Relaxed surfaces of Fe3CoB4 (Pm)

Miller indices refer to the conventional cell with roughly a = 4.0 Å, b = 3.0 Å, c = 5.4 Å, beta = 90.4°. A slab's termination, or an adsorbate's site, needn't be the most stable one. Unless it was free, the lattice is the bulk crystal's, which may come from another functional.

A (012) slab (48 B, 12 Co and 36 Fe atoms), relaxed in r2SCAN with the first 32 atoms held:
96
Lattice="4.0123 0 0 -0.1647 15.976 0 0 0 24.8542" pbc="T T F"
B 1.843 6.71 11.048
B 1.761 14.698 11.048
B 0.854 2.781 11.119
B 0.772 10.769 11.119
Fe 1.932 0.869 11.212
Co 0.845 4.886 11.237
Fe 1.849 8.857 11.212
Co 0.762 12.874 11.237
Fe 2.864 3.251 11.634
Fe 2.782 11.239 11.634
Fe 3.828 7.286 11.678
Fe 3.746 15.274 11.678
B 3.958 1.422 11.818
B 2.815 5.377 11.774
B 3.875 9.41 11.818
B 2.733 13.365 11.774
B 1.843 4.533 13.037
B 1.761 12.521 13.037
B 0.854 0.604 13.108
B 0.772 8.592 13.108
Co 0.845 2.709 13.226
Fe 1.849 6.68 13.201
Co 0.762 10.697 13.226
Fe 1.767 14.668 13.201
Fe 2.864 1.074 13.623
Fe 2.782 9.062 13.623
Fe 3.828 5.109 13.667
Fe 3.746 13.097 13.667
B 2.815 3.2 13.763
B 3.875 7.233 13.806
B 2.733 11.188 13.763
B 3.793 15.221 13.806
B 1.889 3.034 7.123
B 1.807 11.022 7.123
B 0.886 7.152 7.177
B 0.803 15.14 7.177
Fe 1.948 5.128 7.313
Fe 1.866 13.116 7.313
Co 0.93 1.222 7.405
Co 0.848 9.211 7.405
B 2.919 1.694 7.601
B -0.039 5.755 7.624
B 2.837 9.682 7.601
B -0.121 13.743 7.624
Fe 3.904 3.578 7.718
Fe 2.863 7.555 7.698
Fe 3.821 11.566 7.718
Fe 2.781 15.543 7.698
B 1.955 0.877 9.039
B 1.873 8.865 9.039
B 0.8 4.961 9.091
B 0.718 12.949 9.091
Fe 1.935 3.019 9.259
Co 0.825 7.051 9.28
Fe 1.853 11.007 9.259
Co 0.743 15.039 9.28
Fe 2.84 5.423 9.607
Fe 2.758 13.411 9.607
Fe 3.903 1.479 9.688
Fe 3.82 9.467 9.688
B 3.952 3.61 9.849
B 2.814 7.532 9.771
B 3.87 11.598 9.849
B 2.732 15.52 9.771
B 1.84 2.354 15.021
B 1.757 10.342 15.021
B 0.789 6.415 15.093
B 0.706 14.403 15.093
Co 0.865 0.504 15.213
Fe 1.864 4.516 15.222
Co 0.782 8.492 15.213
Fe 1.782 12.504 15.222
Fe 3.838 2.937 15.621
Fe 2.786 6.884 15.576
Fe 3.756 10.925 15.621
Fe 2.704 14.872 15.576
B 2.788 1.03 15.78
B 3.905 5.044 15.811
B 2.705 9.018 15.78
B 3.823 13.032 15.811
Co 0.776 6.383 17.139
Co 0.694 14.371 17.139
B 1.869 0.202 17.188
Fe 1.826 2.393 17.174
B 1.786 8.19 17.188
Fe 1.743 10.381 17.174
B 0.764 4.259 17.294
B 0.682 12.247 17.294
Fe 3.85 0.823 17.528
Fe 2.775 4.768 17.505
Fe 3.767 8.811 17.528
Fe 2.692 12.756 17.505
B 3.801 2.898 17.744
B 2.777 6.84 17.667
B 3.719 10.886 17.744
B 2.695 14.828 17.667
